Relaxed surfaces of Li5Cu2Ge2 (P-3m1)

Miller indices refer to the conventional cell with roughly a = 4.2 Å, c = 8.2 Å. A slab's termination, or an adsorbate's site, needn't be the most stable one. Unless it was free, the lattice is the bulk crystal's, which may come from another functional.

A (0001) slab (4 Cu, 4 Ge and 10 Li atoms), relaxed in r2SCAN:
18
Lattice="4.1837 0 0 -2.0918 3.6232 0 0 0 29.3493" pbc="T T F"
Li 2.092 1.208 7.081
Cu 0 0 8.279
Ge 0 2.415 8.489
Li 2.092 1.208 9.646
Li 0 0 10.692
Li 0 2.415 11.579
Ge 2.092 1.208 12.585
Cu 0 0 13.094
Li 0 2.415 14.122
Li 2.092 1.208 15.228
Cu 0 0 16.255
Ge 0 2.415 16.765
Li 2.092 1.208 17.77
Li 0 0 18.658
Li 0 2.415 19.703
Ge 2.092 1.208 20.86
Cu 0 0 21.07
Li 0 2.415 22.269
